Relaxed structures from a DFT study of SiH3OC(CH3)(CHC(CH3)(O)) adsorbed on Cu(111)

They can include metastable forms and reference structures, such as a clean host or a free molecule. Learned potentials proposed many of the starting structures, and made any amorphous part.

A slab (C5Cu64H10O2Si), relaxed in rev-vdW-DF2 with the first 32 atoms held:
82
Lattice="10.2041 0 0 -5.102 8.837 0 0 0 25" pbc="T T F"
Cu 1.276 0.736 6
Cu 3.826 0.736 6
Cu 6.378 0.736 6
Cu 8.929 0.736 6
Cu 0 2.946 6
Cu 2.551 2.946 6
Cu 5.102 2.946 6
Cu 7.653 2.946 6
Cu -1.276 5.155 6
Cu 1.275 5.155 6
Cu 3.826 5.155 6
Cu 6.378 5.155 6
Cu -2.551 7.364 6
Cu 0 7.364 6
Cu 2.551 7.364 6
Cu 5.102 7.364 6
Cu 0 0 8.083
Cu 2.551 0 8.083
Cu 5.102 0 8.083
Cu 7.653 0 8.083
Cu -1.276 2.209 8.083
Cu 1.275 2.209 8.083
Cu 3.826 2.209 8.083
Cu 6.378 2.209 8.083
Cu -2.551 4.418 8.083
Cu 0 4.418 8.083
Cu 2.551 4.418 8.083
Cu 5.102 4.418 8.083
Cu -3.827 6.628 8.083
Cu -1.276 6.628 8.083
Cu 1.276 6.628 8.083
Cu 3.826 6.628 8.083
Cu 2.518 1.499 10.149
Cu 5.074 1.491 10.144
Cu -1.295 3.702 10.139
Cu 1.239 3.697 10.119
Cu 3.79 3.701 10.148
Cu 6.36 3.692 10.142
Cu 2.516 5.902 10.142
Cu -1.309 8.12 10.142
Cu 1.24 8.119 10.128
Cu -0.048 1.5 10.183
Cu 7.628 1.495 10.174
Cu -2.573 5.898 10.157
Cu -0.036 5.891 10.182
Cu 5.071 5.925 10.168
Cu -3.874 8.106 10.163
Cu 3.811 8.128 10.182
Cu 2.476 7.384 12.146
Cu 1.252 0.746 12.168
Cu 3.79 0.758 12.21
Cu 6.318 0.754 12.192
Cu -0.03 2.998 12.243
Cu 2.516 2.969 12.241
Cu 5.061 2.96 12.195
Cu 7.629 2.985 12.244
Cu 1.249 5.186 12.242
Cu 3.797 5.172 12.183
Cu 6.335 5.167 12.2
Cu -2.575 7.388 12.199
Cu -0.046 7.386 12.206
Cu 8.868 0.768 12.283
Cu -1.344 5.182 12.281
Cu 5.079 7.379 12.332
H 1.275 3.732 13.171
Si -1.883 3.649 14.384
O 4.685 7.269 14.463
H 1.616 1.234 14.618
C 8.685 0.509 14.86
H 7.678 0.928 14.942
H -1.44 4.989 14.895
C 3.688 7.898 14.899
C -0.46 1.372 15.107
O -0.632 2.687 15.129
H 7.1 3.32 15.199
H 2.531 6.1 15.157
H 1.58 7.619 15.34
C 0.933 0.963 15.448
C 2.549 7.133 15.526
H -4.075 8.726 15.631
H 1.263 1.546 16.321
H 2.707 7.114 16.618

A slab (C5Cu64H10O2Si), relaxed in rev-vdW-DF2 with the first 32 atoms held:
82
Lattice="10.2041 0 0 -5.102 8.837 0 0 0 25" pbc="T T F"
Cu 1.276 0.736 6
Cu 3.826 0.736 6
Cu 6.378 0.736 6
Cu 8.929 0.736 6
Cu 0 2.946 6
Cu 2.551 2.946 6
Cu 5.102 2.946 6
Cu 7.653 2.946 6
Cu -1.276 5.155 6
Cu 1.275 5.155 6
Cu 3.826 5.155 6
Cu 6.378 5.155 6
Cu -2.551 7.364 6
Cu 0 7.364 6
Cu 2.551 7.364 6
Cu 5.102 7.364 6
Cu 0 0 8.083
Cu 2.551 0 8.083
Cu 5.102 0 8.083
Cu 7.653 0 8.083
Cu -1.276 2.209 8.083
Cu 1.275 2.209 8.083
Cu 3.826 2.209 8.083
Cu 6.378 2.209 8.083
Cu -2.551 4.418 8.083
Cu 0 4.418 8.083
Cu 2.551 4.418 8.083
Cu 5.102 4.418 8.083
Cu -3.827 6.628 8.083
Cu -1.276 6.628 8.083
Cu 1.276 6.628 8.083
Cu 3.826 6.628 8.083
Cu -0.037 1.487 10.134
Cu 2.516 1.492 10.149
Cu 5.068 1.49 10.147
Cu 7.619 1.49 10.141
Cu -1.314 3.703 10.139
Cu 1.244 3.7 10.141
Cu 6.342 3.701 10.142
Cu -0.037 5.905 10.14
Cu 2.519 5.912 10.145
Cu 5.066 5.912 10.147
Cu 1.247 8.123 10.135
Cu 3.794 8.119 10.144
Cu 3.792 3.702 10.153
Cu -2.585 5.927 10.184
Cu -3.848 8.109 10.181
Cu -1.327 8.114 10.171
Cu 1.218 0.779 12.194
Cu 3.791 0.78 12.196
Cu 6.339 0.76 12.208
Cu 8.882 0.759 12.205
Cu -0.042 2.962 12.181
Cu 2.505 2.974 12.22
Cu 5.06 2.969 12.218
Cu 7.605 2.962 12.191
Cu -1.302 5.156 12.206
Cu 1.241 5.176 12.2
Cu 3.779 5.178 12.218
Cu 6.319 5.162 12.195
Cu -0.011 7.384 12.156
Cu 2.51 7.387 12.215
Cu 5.038 7.384 12.209
Cu -2.605 7.386 12.34
O -2.27 7.61 14.422
H -0.392 2.51 14.878
H 2.109 2.91 14.941
H -2.589 5.116 14.876
C -1.594 5.483 15.136
C -1.428 6.918 15.053
H 0.616 7.513 15.065
H 8.16 2.901 15.407
C -0.663 4.547 15.499
C -0.983 3.094 15.608
O 0.61 4.915 15.731
C -0.276 7.628 15.707
H -0.512 8.697 15.781
H 3.103 4.974 15.858
Si 2.002 3.986 15.966
H -0.731 2.722 16.616
H -0.024 7.204 16.688
H 1.94 3.399 17.338

A slab (C5Cu64H10O2Si), relaxed in rev-vdW-DF2 with the first 32 atoms held:
82
Lattice="10.2041 0 0 -5.102 8.837 0 0 0 25" pbc="T T F"
Cu 1.276 0.736 6
Cu 3.826 0.736 6
Cu 6.378 0.736 6
Cu 8.929 0.736 6
Cu 0 2.946 6
Cu 2.551 2.946 6
Cu 5.102 2.946 6
Cu 7.653 2.946 6
Cu -1.276 5.155 6
Cu 1.275 5.155 6
Cu 3.826 5.155 6
Cu 6.378 5.155 6
Cu -2.551 7.364 6
Cu 0 7.364 6
Cu 2.551 7.364 6
Cu 5.102 7.364 6
Cu 0 0 8.083
Cu 2.551 0 8.083
Cu 5.102 0 8.083
Cu 7.653 0 8.083
Cu -1.276 2.209 8.083
Cu 1.275 2.209 8.083
Cu 3.826 2.209 8.083
Cu 6.378 2.209 8.083
Cu -2.551 4.418 8.083
Cu 0 4.418 8.083
Cu 2.551 4.418 8.083
Cu 5.102 4.418 8.083
Cu -3.827 6.628 8.083
Cu -1.276 6.628 8.083
Cu 1.276 6.628 8.083
Cu 3.826 6.628 8.083
Cu 7.621 1.494 10.126
Cu -1.313 3.704 10.128
Cu 1.235 3.702 10.127
Cu 3.8 3.705 10.134
Cu -0.044 5.911 10.133
Cu 2.514 5.915 10.139
Cu 1.237 8.12 10.143
Cu 3.793 8.121 10.143
Cu -0.018 1.487 10.172
Cu 2.516 1.476 10.18
Cu 5.057 1.489 10.153
Cu 6.338 3.719 10.165
Cu -2.604 5.901 10.163
Cu 5.082 5.91 10.168
Cu -3.862 8.14 10.173
Cu -1.312 8.124 10.152
Cu 2.494 3.013 12.147
Cu 6.351 0.761 12.186
Cu 8.868 0.762 12.204
Cu -0.06 3.003 12.19
Cu 5.049 2.977 12.189
Cu 7.616 2.965 12.164
Cu -1.322 5.181 12.198
Cu 1.221 5.187 12.195
Cu 3.763 5.197 12.179
Cu -2.606 7.365 12.189
Cu -0.031 7.362 12.191
Cu 2.502 7.393 12.208
Cu 5.034 7.398 12.196
Cu 3.799 0.747 12.258
Cu 1.212 0.78 12.337
Cu 6.317 5.188 12.338
H 4.184 0.629 13.84
H 1.026 0.903 13.998
Si 2.613 0.784 14.323
H 2.487 4.839 14.61
O 5.962 5.009 14.595
H 7.787 2.546 14.917
C 6.098 3.863 15.083
O 2.739 2.224 15.239
C 5.015 2.897 15.174
H 5.314 1.85 15.261
C 3.677 3.191 15.261
H -2.515 8.512 15.317
C 7.455 3.394 15.546
H -2.018 4.206 15.461
C 3.095 4.543 15.487
H 3.864 5.303 15.651
H 2.404 4.486 16.343
H 7.409 3.025 16.582

A slab (C5Cu64H10O2Si), relaxed in rev-vdW-DF2 with the first 32 atoms held:
82
Lattice="10.2041 0 0 -5.102 8.837 0 0 0 25" pbc="T T F"
Cu 1.276 0.736 6
Cu 3.826 0.736 6
Cu 6.378 0.736 6
Cu 8.929 0.736 6
Cu 0 2.946 6
Cu 2.551 2.946 6
Cu 5.102 2.946 6
Cu 7.653 2.946 6
Cu -1.276 5.155 6
Cu 1.275 5.155 6
Cu 3.826 5.155 6
Cu 6.378 5.155 6
Cu -2.551 7.364 6
Cu 0 7.364 6
Cu 2.551 7.364 6
Cu 5.102 7.364 6
Cu 0 0 8.083
Cu 2.551 0 8.083
Cu 5.102 0 8.083
Cu 7.653 0 8.083
Cu -1.276 2.209 8.083
Cu 1.275 2.209 8.083
Cu 3.826 2.209 8.083
Cu 6.378 2.209 8.083
Cu -2.551 4.418 8.083
Cu 0 4.418 8.083
Cu 2.551 4.418 8.083
Cu 5.102 4.418 8.083
Cu -3.827 6.628 8.083
Cu -1.276 6.628 8.083
Cu 1.276 6.628 8.083
Cu 3.826 6.628 8.083
Cu -0.034 1.491 10.141
Cu 2.517 1.489 10.144
Cu 5.065 1.492 10.147
Cu 7.617 1.492 10.143
Cu -1.309 3.7 10.147
Cu 1.24 3.693 10.134
Cu 3.791 3.698 10.145
Cu -2.587 5.911 10.15
Cu 2.52 5.915 10.139
Cu 5.07 5.908 10.141
Cu -3.859 8.124 10.134
Cu 3.788 8.122 10.14
Cu 6.342 3.701 10.153
Cu -0.039 5.927 10.17
Cu -1.296 8.113 10.18
Cu 1.226 8.11 10.184
Cu 1.23 0.763 12.206
Cu 3.776 0.778 12.21
Cu 6.339 0.779 12.197
Cu 8.888 0.766 12.194
Cu -0.042 2.964 12.207
Cu 2.509 2.966 12.215
Cu 5.056 2.972 12.218
Cu 7.609 2.967 12.218
Cu -1.334 5.159 12.195
Cu 1.252 5.15 12.152
Cu 3.789 5.172 12.2
Cu 6.327 5.178 12.22
Cu -2.621 7.39 12.193
Cu 2.532 7.383 12.206
Cu 5.063 7.39 12.183
Cu -0.051 7.395 12.338
O -0.12 6.897 14.404
H 6.145 5.522 14.945
H 5.215 7.878 14.89
H 1.857 8.438 14.88
C 0.897 6.522 15.045
H 1.413 4.457 15.052
C 2.047 7.395 15.139
H 9.137 0.26 15.421
C 3.325 7.069 15.507
C 4.41 8.086 15.62
C 0.864 5.168 15.697
O 3.656 5.787 15.738
H -0.178 4.832 15.768
H 4.885 3.617 15.88
Si 5.168 5.069 15.975
H 4.858 8.057 16.628
H 1.356 5.161 16.678
H 5.644 5.435 17.343

A slab (C5Cu64H10O2Si), relaxed in rev-vdW-DF2 with the first 32 atoms held:
82
Lattice="10.2041 0 0 -5.102 8.837 0 0 0 25" pbc="T T F"
Cu 1.276 0.736 6
Cu 3.826 0.736 6
Cu 6.378 0.736 6
Cu 8.929 0.736 6
Cu 0 2.946 6
Cu 2.551 2.946 6
Cu 5.102 2.946 6
Cu 7.653 2.946 6
Cu -1.276 5.155 6
Cu 1.275 5.155 6
Cu 3.826 5.155 6
Cu 6.378 5.155 6
Cu -2.551 7.364 6
Cu 0 7.364 6
Cu 2.551 7.364 6
Cu 5.102 7.364 6
Cu 0 0 8.083
Cu 2.551 0 8.083
Cu 5.102 0 8.083
Cu 7.653 0 8.083
Cu -1.276 2.209 8.083
Cu 1.275 2.209 8.083
Cu 3.826 2.209 8.083
Cu 6.378 2.209 8.083
Cu -2.551 4.418 8.083
Cu 0 4.418 8.083
Cu 2.551 4.418 8.083
Cu 5.102 4.418 8.083
Cu -3.827 6.628 8.083
Cu -1.276 6.628 8.083
Cu 1.276 6.628 8.083
Cu 3.826 6.628 8.083
Cu -0.035 1.491 10.132
Cu 2.518 1.491 10.143
Cu 1.24 3.7 10.144
Cu 3.788 3.704 10.137
Cu 6.347 3.697 10.133
Cu 2.512 5.915 10.132
Cu 5.066 5.914 10.133
Cu 3.792 8.123 10.133
Cu 5.082 1.481 10.164
Cu 7.609 1.487 10.161
Cu -1.31 3.714 10.157
Cu -2.576 5.918 10.194
Cu -0.049 5.901 10.159
Cu -3.85 8.112 10.164
Cu -1.327 8.116 10.158
Cu 1.242 8.14 10.157
Cu 1.229 0.78 12.201
Cu 3.776 0.778 12.187
Cu 8.903 0.758 12.187
Cu -0.034 2.96 12.2
Cu 2.509 2.975 12.21
Cu 5.039 2.988 12.166
Cu 7.598 2.968 12.177
Cu 1.252 5.178 12.19
Cu 3.768 5.181 12.205
Cu 6.282 5.165 12.179
Cu -0.03 7.4 12.162
Cu 2.509 7.384 12.187
Cu 5.023 7.385 12.191
Cu 6.351 0.765 12.317
Cu -1.312 5.164 12.301
Cu -2.617 7.404 12.307
H -1.303 4.782 13.896
H -2.836 7.599 13.933
Si -2.163 6.143 14.301
O 6.421 1.29 14.493
H 1.575 6.689 14.667
C 5.316 1.327 15.086
H 6.972 5.534 15.139
C 4.477 0.157 15.251
H 5.41 3.467 15.271
H 3.404 0.324 15.374
H 3.749 2.783 15.359
C -0.163 7.71 15.37
O -1.035 6.685 15.461
C 1.256 7.289 15.541
C 4.804 2.631 15.64
H 1.938 8.139 15.642
H 1.317 6.625 16.417
H 4.846 2.606 16.741
